Relaxed point defects in Ba2AlNbO6 (Fm-3m)

Each is one defect in a periodic cell, named by the atoms that it adds and removes. Nearby atoms may have rearranged, and its site needn't be the most stable one. Unless it was free, the lattice is the bulk crystal's, which may come from another functional.

One interstitial F atom (Al6Ba12FNb6O36, charge -1), loosely relaxed in r2SCAN:
61
Lattice="7.9757 -3.9878 3.9878 7.9757 3.9878 -3.9878 3.9878 7.9757 3.9878" pbc="T T T"
O 7.974 3.967 -2.021
Ba 9.982 6.008 -1.97
Ba 9.907 1.925 -1.765
Al 0.034 0.037 0.014
O 5.995 0.051 0.011
O 1.883 0.508 0.007
O 4.035 2.01 -0.003
O 7.96 1.95 0.039
O 11.959 2.008 0.033
Al 3.964 3.914 -0.021
O 5.948 3.96 -0.033
Nb 7.965 3.975 0
O 9.994 3.979 0.024
Al 11.956 3.998 0.002
O 13.89 4.011 -0.002
O 11.959 5.945 -0.019
O 7.971 6.005 -0.026
Al 7.97 7.967 -0.003
O 9.924 7.984 0.019
Nb 12.003 8.014 0.003
O 11.923 10.001 -0.003
Ba 5.909 5.915 1.764
O 11.959 3.988 1.948
Ba 5.987 -1.997 2.024
O 3.927 -0.069 2.024
O 7.954 -0.009 1.963
O 11.956 -0.03 2.029
Ba 5.938 1.969 1.974
Ba 9.959 1.964 2.013
Ba 13.937 1.978 1.984
O 3.97 3.985 1.952
O 7.959 3.989 2.023
O 15.938 3.998 2.034
Ba 9.994 5.998 1.959
Ba 13.943 5.988 1.987
O 7.91 7.913 1.967
O 11.955 7.963 2.041
O 15.947 7.964 1.969
Ba 9.944 9.925 2.026
O 11.95 1.926 3.947
O 7.852 -1.98 4.018
Nb 7.962 0 3.995
O 9.986 -0.023 3.982
O 7.966 2.025 3.989
O 6.012 3.945 3.991
O 9.974 3.85 3.983
Al 8.012 4.01 3.981
Nb 11.929 3.985 3.97
O 13.983 3.98 3.953
O 8.5 5.869 3.983
O 15.948 5.926 3.998
O 11.926 6.001 3.988
F 6.413 6.394 3.986
Nb 7.855 7.854 3.989
Al 11.887 7.95 4.011
O 13.919 7.937 4.009
Nb 15.97 7.947 4
O 17.971 7.957 3.994
Ba 9.97 1.978 5.983
O 11.967 3.973 6.01
Ba 13.948 5.991 5.96

One interstitial F atom (Al6Ba12FNb6O36, charge +1), loosely relaxed in r2SCAN:
61
Lattice="7.9757 -3.9878 3.9878 7.9757 3.9878 -3.9878 3.9878 7.9757 3.9878" pbc="T T T"
Ba 5.975 2.059 -2.037
O 7.935 4.027 -2.036
Ba 9.931 6.047 -1.965
Ba 9.884 2.01 -1.864
Al 7.968 0.03 0.006
O 9.894 0.013 0.006
Nb 11.918 0.02 -0.009
O 13.941 0.021 -0.003
Al 15.805 0.049 0
O 6.03 0.071 -0.005
Nb 4.126 0.17 -0.01
F 1.74 0.289 0
O 7.931 1.994 0.006
O 3.934 2.076 -0.005
O 11.927 2.052 -0.007
O 5.903 4.007 -0.019
Nb 7.93 4.025 0.008
O 9.972 4.031 -0.013
Al 11.941 4.029 -0.009
O 13.88 4.024 -0.009
O 11.94 5.993 -0.021
O 7.944 6.057 0.002
O 9.922 8.025 0.003
Nb 11.977 8.035 -0.005
O 11.97 10.07 -0.006
Ba 5.888 6.003 1.847
O 3.958 4.027 1.948
O 11.925 4.028 1.949
Ba 9.977 6.013 1.928
Ba 5.965 -1.973 2.037
Ba 9.922 -1.944 1.966
O 3.969 0.049 1.988
O 7.935 0.02 1.955
O 11.922 0.02 2.025
Ba 9.937 2.013 1.991
Ba 13.906 2.033 1.995
Ba 5.985 2.054 2.026
O 7.942 3.988 2.012
O 15.917 4.015 2.027
Ba 13.925 5.997 1.984
O 7.957 8.027 1.987
O 11.938 8.012 2.026
O 15.911 7.965 1.972
O 7.88 -1.989 3.995
Nb 7.941 0.005 3.99
O 9.963 0.013 3.982
Al 11.911 0.059 3.965
O 7.948 2.032 3.985
O 11.907 1.991 3.959
Al 7.965 3.88 3.989
O 6.01 4.006 3.984
O 9.913 3.963 3.985
Nb 11.907 4.032 3.974
O 13.948 4.03 3.984
Al 15.921 4.031 3.985
O 8.289 5.754 3.971
O 15.911 5.971 3.999
O 11.907 6.052 3.979
O 7.04 6.468 3.981
Ba 9.935 2.005 5.979
O 11.92 4.028 6.016

One interstitial F atom (Al6Ba12FNb6O36, charge +3), loosely relaxed in r2SCAN:
61
Lattice="7.9757 -3.9878 3.9878 7.9757 3.9878 -3.9878 3.9878 7.9757 3.9878" pbc="T T T"
O 8.423 4.261 -2.598
Ba 10.009 1.999 -1.991
Ba 10.108 6.081 -1.992
O 7.617 3.677 -1.717
O 11.99 10.052 -0.06
O 4.016 1.998 -0.028
O 11.986 2.028 -0.034
Al 4.026 3.984 -0.032
O 9.984 3.992 -0.016
Al 12.007 3.981 -0.028
O 13.959 3.975 -0.039
O 8.015 5.972 -0.016
O 11.996 5.968 -0.019
O 9.967 7.978 -0.037
Nb 12.022 8.008 -0.005
O 8.005 1.951 0.079
O 5.978 3.988 0.07
Nb 8.042 4.04 0.279
O 8.011 0.001 1.914
O 4.04 4.011 1.931
O 11.988 3.987 1.898
O 8.001 7.931 1.94
O 15.975 7.982 1.932
Ba 9.879 9.879 1.921
O 3.981 0.007 1.981
O 12.016 -0.017 1.997
Ba 5.985 1.992 2.024
Ba 10.051 1.952 2.006
Ba 13.977 1.985 1.973
O 15.983 3.936 1.983
Ba 5.986 6.014 1.962
Ba 10.069 6.012 1.972
Ba 13.985 5.986 1.964
O 11.99 8.023 2.013
O 8.004 3.997 2.159
O 7.994 -2.055 3.839
F 6.009 7.992 3.787
O 11.997 1.959 3.936
Nb 11.994 3.987 3.894
O 14.025 3.971 3.93
O 15.968 5.936 3.934
O 12.005 6.026 3.942
O 17.99 7.967 3.929
Nb 8.004 0.033 3.982
O 10.029 -0.016 3.954
O 8.002 2.01 3.974
O 6.04 4.014 3.99
Al 8.014 4.01 4.041
O 9.973 4.002 3.96
Al 15.965 3.985 3.951
O 7.99 5.982 3.988
Nb 8.165 7.974 3.963
O 10.067 7.973 3.967
Al 12.041 7.969 3.955
O 13.959 7.984 3.954
Nb 15.962 7.98 3.955
Ba 9.98 1.973 5.912
O 12.002 3.984 5.91
Ba 9.979 5.984 5.942
Ba 14.013 5.984 5.921
Al 11.806 3.955 7.661

One interstitial F atom (Al6Ba12FNb6O36, atomic moments summing to 0.9 μB), loosely relaxed in r2SCAN:
61
Lattice="7.9757 -3.9878 3.9878 7.9757 3.9878 -3.9878 3.9878 7.9757 3.9878" pbc="T T T"
O 7.95 3.963 -2.012
Ba 9.96 6.009 -1.942
Ba 9.918 1.926 -1.791
Nb 3.995 0.02 0
O 5.983 0.026 0.007
Al 15.923 0.023 0.01
O 1.805 0.462 0.013
O 7.945 1.937 0.023
O 4.013 2.001 0.001
O 11.96 2.004 0.02
O 5.932 3.951 -0.021
Nb 7.961 3.972 0.003
O 9.993 3.975 0.008
Al 11.959 3.989 0.001
O 13.895 4 -0.006
O 11.964 5.949 -0.02
O 7.964 6.006 -0.012
O 9.93 7.986 0.021
Nb 11.999 8.006 0.001
O 11.964 10.007 -0.001
Ba 5.915 5.925 1.795
O 3.972 3.977 1.948
O 11.955 3.984 1.946
Ba 9.99 5.976 1.933
Ba 5.986 -2.014 2.039
O 3.948 -0.048 2.006
O 7.944 -0.014 1.96
O 11.95 -0.039 2.03
Ba 5.97 1.994 2.01
Ba 9.959 1.963 1.997
Ba 13.933 1.982 1.993
O 7.956 3.961 2.018
O 15.937 3.992 2.036
Ba 13.938 5.977 1.987
O 7.931 7.933 1.989
O 15.946 7.938 1.979
O 11.947 7.964 2.039
Ba 9.963 9.954 1.986
O 7.857 -1.997 4.012
Nb 7.962 -0.013 3.998
O 9.986 -0.036 3.983
Al 11.937 -0.031 3.966
O 11.945 1.928 3.952
O 7.964 2.013 3.991
Al 8.004 3.941 3.984
O 9.961 3.864 3.978
O 6.023 3.985 3.994
Nb 11.932 3.986 3.975
O 13.979 3.981 3.965
Al 15.941 3.982 3.989
O 8.441 5.781 3.984
O 15.938 5.922 4.004
O 11.913 6.006 3.982
F 6.565 6.546 3.987
O 13.907 7.936 4.004
Nb 15.954 7.945 3.993
Al 11.926 7.951 4.007
O 17.965 7.953 3.997
Ba 13.929 5.988 5.943
Ba 9.971 1.973 5.989
O 11.943 3.973 6.003

One interstitial F atom (Al6Ba12FNb6O36, charge +2, atomic moments summing to 0.9 μB), loosely relaxed in r2SCAN:
61
Lattice="7.9757 -3.9878 3.9878 7.9757 3.9878 -3.9878 3.9878 7.9757 3.9878" pbc="T T T"
Ba 5.999 2.073 -2.057
O 7.935 4.036 -2.034
Ba 9.922 6.058 -1.952
Ba 9.856 2.018 -1.868
Al 7.978 0.034 0.004
O 9.898 0.021 0.002
Nb 11.919 0.035 0.013
O 13.937 0.024 -0.009
Al 15.813 0.047 -0.007
O 6.021 0.074 -0.007
F 1.765 0.249 0.002
Nb 4.146 0.255 -0.001
O 7.927 1.998 0.011
O 3.941 2.121 -0.005
O 11.922 2.053 -0.026
O 5.907 4.014 -0.016
Nb 7.934 4.036 -0.005
O 9.971 4.03 -0.017
Al 11.938 4.03 -0.002
O 13.876 4.018 -0.023
O 11.932 5.989 -0.023
O 7.94 6.06 0.017
O 9.913 8.023 0.016
Nb 11.968 8.034 -0.005
O 11.979 10.07 -0.005
Ba 5.849 5.996 1.838
O 11.924 4.023 1.949
Ba 9.995 6.009 1.916
O 15.911 7.976 1.947
Ba 9.91 -1.945 1.956
O 3.955 0.038 1.961
O 7.937 0.023 1.952
O 11.922 0.026 2.018
Ba 9.938 2.026 1.991
Ba 13.909 2.047 1.991
Ba 5.986 2.069 2.044
O 3.951 4.026 1.953
O 7.944 4.006 2.032
O 15.914 4.009 2.026
Ba 13.908 5.985 1.986
O 7.937 8.029 2.014
O 11.935 8.014 2.026
Ba 5.999 -1.967 2.058
O 7.898 -2.003 3.99
Nb 7.943 -0.011 3.991
O 9.96 0.012 3.975
Al 11.909 0.082 3.974
O 7.943 2.007 3.988
O 11.913 1.989 3.958
Al 7.954 3.816 3.986
O 6.007 4.002 3.988
O 9.91 3.955 3.99
Nb 11.902 4.039 3.971
O 13.947 4.029 3.989
Al 15.913 4.028 3.973
O 8.264 5.683 4.013
O 15.908 5.976 3.989
O 11.898 6.056 3.979
O 7.119 6.43 3.957
Ba 9.947 1.995 5.985
O 11.924 4.027 6.014
